Relaxed crystal structures

Hf5ZrON4 (Cm), relaxed in r2SCAN:
{"group": "Cm", "cell": {"a": 10.147, "b": 4.571, "c": 6.351, "beta": 108.66}, "sites": [["Hf", "2a", 0, 0, 0], ["Hf", "2a", 0.3414, 0, 0.1738], ["Hf", "2a", 0.6713, 0, 0.8317], ["Hf", "2a", 0.3414, 0, 0.6635], ["Hf", "2a", 0.6713, 0, 0.3331], ["Zr", "2a", -0.0019, 0, 0.4863], ["N", "2a", 0.5062, 0, 0.5031], ["O", "2a", 0.1722, 0, 0.8304], ["N", "2a", 0.8315, 0, 0.1593], ["N", "2a", 0.1754, 0, 0.3339], ["N", "2a", 0.8325, 0, 0.6627]]}
